Relaxed structures: Fm-3m K2O(110) on I4/mmm SrO2(001)

4 cells of K2O(110) on 9 of SrO2(001), with [1-11] along [100]; the film is strained by +2.5% and −3.4% in the plane and +0.9% along its normal. The learned potential PET-MAD placed the film on the substrate, for up to three pairs of terminations. DFT then relaxed up to 6 Å on each side of the interface, with the rest of the substrate held and the rest of the film rigid, and the same atoms of each slab alone.

The interface (72 K, 144 O and 54 Sr atoms), relaxed in r2SCAN+rVV10:
270
Lattice="-10.595 0 0 -3.5317 -10.595 0 0 0 51.84" pbc="T T F"
O -10.599 -7.07 6.583
O -7.067 -7.07 6.583
O -3.535 -7.07 6.583
O -10.599 -3.539 6.583
O -7.067 -3.539 6.583
O -3.535 -3.539 6.583
O -7.067 -0.007 6.583
O -3.535 -0.007 6.583
O -0.004 -0.007 6.583
Sr -12.365 -8.836 7.381
Sr -8.833 -8.836 7.381
Sr -5.301 -8.836 7.381
Sr -8.833 -5.304 7.381
Sr -5.301 -5.304 7.381
Sr -1.77 -5.304 7.381
Sr -8.833 -1.772 7.381
Sr -5.301 -1.772 7.381
Sr -1.77 -1.772 7.381
O -10.598 -7.07 8.091
O -7.066 -7.07 8.091
O -3.535 -7.07 8.091
O -10.598 -3.538 8.091
O -7.066 -3.538 8.091
O -3.535 -3.538 8.091
O -7.066 -0.007 8.091
O -3.535 -0.007 8.091
O -0.003 -0.007 8.091
O -12.37 -8.824 9.935
O -8.839 -8.824 9.935
O -5.307 -8.824 9.935
O -8.839 -5.292 9.935
O -5.307 -5.292 9.935
O -1.775 -5.292 9.935
O -8.839 -1.76 9.935
O -5.307 -1.76 9.935
O -1.775 -1.76 9.935
Sr -10.6 -7.063 10.685
Sr -7.068 -7.063 10.685
Sr -3.536 -7.063 10.685
Sr -10.6 -3.531 10.685
Sr -7.068 -3.531 10.685
Sr -3.536 -3.531 10.685
Sr -7.068 0 10.685
Sr -3.536 0 10.685
Sr -0.005 0 10.685
O -12.361 -8.829 11.426
O -8.829 -8.829 11.426
O -5.298 -8.829 11.426
O -8.829 -5.298 11.426
O -5.298 -5.298 11.426
O -1.766 -5.298 11.426
O -8.829 -1.766 11.426
O -5.297 -1.766 11.426
O -1.766 -1.766 11.426
O -10.595 -7.063 13.248
O -7.063 -7.063 13.248
O -3.532 -7.063 13.248
O -10.595 -3.532 13.248
O -7.063 -3.532 13.248
O -3.532 -3.532 13.248
O -7.063 0 13.248
O -3.532 0 13.248
O 0 0 13.248
Sr -12.361 -8.829 13.997
Sr -8.829 -8.829 13.997
Sr -5.298 -8.829 13.997
Sr -8.829 -5.298 13.997
Sr -5.298 -5.298 13.997
Sr -1.766 -5.298 13.997
Sr -8.829 -1.766 13.997
Sr -5.297 -1.766 13.997
Sr -1.766 -1.766 13.997
O -10.595 -7.063 14.746
O -7.063 -7.063 14.746
O -3.532 -7.063 14.746
O -10.595 -3.532 14.746
O -7.063 -3.532 14.746
O -3.532 -3.532 14.746
O -7.063 0 14.746
O -3.532 0 14.746
O 0 0 14.746
O -12.361 -8.829 16.568
O -8.829 -8.829 16.568
O -5.298 -8.829 16.568
O -8.829 -5.298 16.568
O -5.298 -5.298 16.568
O -1.766 -5.298 16.568
O -8.829 -1.766 16.568
O -5.297 -1.766 16.568
O -1.766 -1.766 16.568
Sr -10.595 -7.063 17.317
Sr -7.063 -7.063 17.317
Sr -3.532 -7.063 17.317
Sr -10.595 -3.532 17.317
Sr -7.063 -3.532 17.317
Sr -3.532 -3.532 17.317
Sr -7.063 0 17.317
Sr -3.532 0 17.317
Sr 0 0 17.317
O -12.361 -8.829 18.066
O -8.829 -8.829 18.066
O -5.298 -8.829 18.066
O -8.829 -5.298 18.066
O -5.298 -5.298 18.066
O -1.766 -5.298 18.066
O -8.829 -1.766 18.066
O -5.297 -1.766 18.066
O -1.766 -1.766 18.066
O -10.595 -7.063 19.888
O -7.063 -7.063 19.888
O -3.532 -7.063 19.888
O -10.595 -3.532 19.888
O -7.063 -3.532 19.888
O -3.532 -3.532 19.888
O -7.063 0 19.888
O -3.532 0 19.888
O 0 0 19.888
Sr -5.317 -8.864 20.645
Sr -12.342 -5.333 20.634
Sr -5.325 -5.279 20.623
Sr -8.808 -1.795 20.622
Sr -1.789 -1.738 20.641
Sr -12.342 -8.805 20.65
Sr -8.83 -8.833 20.659
Sr -8.829 -5.303 20.682
Sr -5.296 -1.766 20.673
O -10.574 -7.067 21.387
O -7.055 -7.073 21.367
O -3.569 -7.063 21.371
O -3.524 -3.564 21.363
O -10.61 -3.526 21.364
O -7.057 -3.528 21.388
O -10.559 -0.017 21.371
O -7.075 -0.012 21.368
O -3.553 -0.001 21.386
O -5.358 -8.857 23.255
O -12.367 -8.829 23.253
O -1.772 -5.31 23.286
O -8.646 -5.136 23.312
O -1.703 -1.797 23.268
O -5.098 -1.551 23.308
O -5.275 -5.299 23.362
O -8.813 -1.743 23.386
O -9.031 -8.608 23.462
Sr -10.568 -3.569 23.748
Sr -3.539 -3.498 23.743
Sr -10.553 -10.559 23.764
Sr -3.542 -10.581 23.834
Sr -7.099 -7.088 23.766
Sr -3.542 -7.096 23.823
O -12.398 -8.91 24.749
O -5.264 -8.793 24.749
Sr -10.661 -7.001 24.699
Sr -7.103 -3.573 24.652
Sr -3.496 -0.137 24.73
O -8.875 -5.325 24.784
O -1.936 -5.225 24.779
O -1.638 -1.885 24.768
O -5.353 -1.831 24.76
O -8.812 -8.875 24.937
O -5.233 -5.382 24.869
O -8.957 -1.745 24.89
K -9.741 -3.647 27.029
K -4.412 -3.607 27.008
O -10.648 -6.516 27.112
K -2.719 -6.417 27.137
K -8.029 -6.263 27.144
O -7.063 -3.58 27.11
K -0.771 -0.761 27.136
O -3.461 -0.601 27.116
K -11.65 -9.076 27.234
K -5.966 -8.683 27.244
K -6.084 -0.952 27.164
O -3.513 -8.878 27.745
K -11.502 -4.948 29.314
O -3.55 -4.81 29.277
O -10.604 -2.355 29.286
K -7.94 -2.27 29.35
K -2.66 -2.192 29.286
O -10.556 -10.288 29.405
K -7.882 -10.096 29.381
K -9.793 -7.632 29.388
O -7.111 -7.464 29.409
K -6.218 -4.888 29.361
K -13.251 -10.286 29.637
K -4.408 -7.461 29.629
O -10.634 -6.229 31.645
K -7.953 -6.212 31.642
K -9.748 -3.605 31.611
O -7.074 -3.578 31.637
K -4.395 -3.55 31.602
K -6.189 -0.946 31.635
O -3.514 -0.926 31.64
K -11.455 -8.871 31.688
K -6.216 -8.882 31.686
K -2.65 -6.192 31.69
K -0.904 -0.971 31.68
O -3.539 -8.871 31.776
K -13.274 -10.197 33.909
O -10.61 -10.201 33.911
K -7.941 -10.194 33.909
O -7.078 -7.553 33.911
K -9.743 -7.549 33.909
K -4.41 -7.545 33.909
K -11.473 -4.896 33.909
K -6.211 -4.9 33.909
O -3.546 -4.904 33.911
O -10.61 -2.255 33.911
K -2.679 -2.251 33.909
K -7.941 -2.248 33.909
K -11.473 -8.87 36.168
K -6.211 -8.873 36.168
O -3.546 -8.877 36.17
O -10.61 -6.228 36.17
K -7.941 -6.221 36.168
K -2.679 -6.224 36.168
K -9.743 -3.575 36.168
O -7.078 -3.58 36.17
K -4.41 -3.572 36.168
K -6.211 -0.927 36.168
O -3.546 -0.931 36.17
K -0.878 -0.923 36.168
K -13.274 -10.197 38.427
O -10.61 -10.201 38.429
K -7.941 -10.194 38.427
O -7.078 -7.553 38.429
K -9.743 -7.549 38.427
K -4.41 -7.545 38.427
K -11.473 -4.896 38.427
K -6.211 -4.9 38.427
O -3.546 -4.904 38.429
O -10.61 -2.255 38.429
K -2.679 -2.251 38.427
K -7.941 -2.248 38.427
K -11.473 -8.87 40.686
K -6.211 -8.873 40.687
O -3.546 -8.877 40.688
O -10.61 -6.228 40.688
K -7.941 -6.221 40.686
K -2.679 -6.224 40.687
K -9.743 -3.575 40.687
O -7.078 -3.58 40.688
K -4.41 -3.572 40.686
K -6.211 -0.927 40.687
O -3.546 -0.931 40.688
K -0.878 -0.923 40.686
K -13.265 -10.213 42.916
K -7.944 -10.183 42.921
K -9.734 -7.564 42.916
K -4.412 -7.535 42.921
K -11.475 -4.886 42.921
K -6.202 -4.916 42.916
K -2.67 -2.267 42.916
K -7.944 -2.237 42.921
O -10.607 -10.202 43.054
O -7.075 -7.553 43.054
O -3.543 -4.904 43.054
O -10.607 -2.255 43.054
O -3.544 -8.884 44.975
O -10.607 -6.235 44.975
O -7.075 -3.586 44.975
O -3.544 -0.938 44.975
K -6.153 -8.969 45.263
K -11.509 -8.791 45.266
K -2.622 -6.32 45.263
K -7.977 -6.142 45.266
K -9.685 -3.671 45.263
K -4.446 -3.493 45.266
K -6.153 -1.023 45.263
K -0.914 -0.844 45.266

The strained slab of Fm-3m K2O(110) alone (72 K and 36 O atoms), relaxed in r2SCAN+rVV10:
108
Lattice="-10.595 0 0 -3.5317 -10.595 0 0 0 32" pbc="T T F"
K -6.172 -8.98 6.922
K -11.5 -8.793 6.926
K -2.636 -6.333 6.91
K -7.972 -6.134 6.913
K -9.701 -3.681 6.932
K -4.444 -3.493 6.929
K -6.166 -1.029 6.914
K -0.91 -0.84 6.91
O -3.546 -8.886 7.222
O -10.612 -6.237 7.221
O -7.078 -3.588 7.22
O -3.548 -0.936 7.22
O -10.611 -10.203 9.124
O -7.079 -7.552 9.121
O -3.549 -4.903 9.126
O -10.611 -2.259 9.121
K -13.267 -10.222 9.271
K -7.955 -10.183 9.265
K -9.729 -7.563 9.27
K -4.419 -7.53 9.264
K -11.49 -4.887 9.264
K -6.204 -4.92 9.272
K -2.667 -2.267 9.268
K -7.945 -2.236 9.266
K -11.476 -8.871 11.474
K -6.211 -8.88 11.479
O -3.549 -8.876 11.539
O -10.612 -6.226 11.537
K -7.94 -6.221 11.482
K -2.681 -6.23 11.482
K -9.744 -3.582 11.474
O -7.082 -3.58 11.534
K -4.41 -3.572 11.477
K -6.211 -0.932 11.481
O -3.548 -0.929 11.536
K -0.878 -0.927 11.481
K -13.279 -10.196 13.733
O -10.614 -10.2 13.735
K -7.946 -10.192 13.733
O -7.083 -7.551 13.735
K -9.748 -7.547 13.733
K -4.415 -7.544 13.733
K -11.478 -4.895 13.733
K -6.216 -4.898 13.733
O -3.551 -4.902 13.735
O -10.614 -2.254 13.735
K -7.946 -2.246 13.733
K -2.684 -2.249 13.733
K -11.478 -8.868 15.992
K -6.216 -8.871 15.992
O -3.551 -8.875 15.994
O -10.614 -6.227 15.994
K -7.946 -6.219 15.992
K -2.684 -6.223 15.992
K -9.748 -3.574 15.992
O -7.083 -3.578 15.994
K -4.415 -3.571 15.992
K -6.216 -0.925 15.992
O -3.551 -0.929 15.994
K -0.883 -0.922 15.992
K -13.279 -10.196 18.252
O -10.614 -10.2 18.253
K -7.946 -10.192 18.251
O -7.083 -7.551 18.253
K -9.748 -7.547 18.252
K -4.415 -7.544 18.251
K -11.478 -4.895 18.251
K -6.216 -4.898 18.252
O -3.551 -4.902 18.253
O -10.614 -2.254 18.253
K -7.946 -2.246 18.251
K -2.684 -2.249 18.252
K -11.478 -8.868 20.51
K -6.216 -8.871 20.511
O -3.551 -8.875 20.512
O -10.614 -6.227 20.512
K -7.946 -6.219 20.51
K -2.684 -6.223 20.511
K -9.748 -3.574 20.511
O -7.083 -3.578 20.512
K -4.415 -3.571 20.51
K -6.216 -0.925 20.511
O -3.551 -0.929 20.512
K -0.883 -0.922 20.51
K -13.27 -10.211 22.74
K -7.949 -10.182 22.745
K -9.739 -7.563 22.74
K -4.417 -7.533 22.745
K -11.48 -4.884 22.745
K -6.207 -4.914 22.74
K -2.675 -2.265 22.74
K -7.949 -2.235 22.745
O -10.611 -10.2 22.878
O -7.08 -7.551 22.878
O -3.548 -4.902 22.878
O -10.611 -2.254 22.878
O -3.549 -8.882 24.8
O -10.612 -6.234 24.8
O -7.08 -3.585 24.8
O -3.549 -0.936 24.8
K -6.158 -8.967 25.087
K -11.514 -8.789 25.09
K -2.626 -6.318 25.087
K -7.982 -6.14 25.09
K -9.69 -3.67 25.087
K -4.451 -3.492 25.09
K -6.158 -1.021 25.087
K -0.919 -0.843 25.09
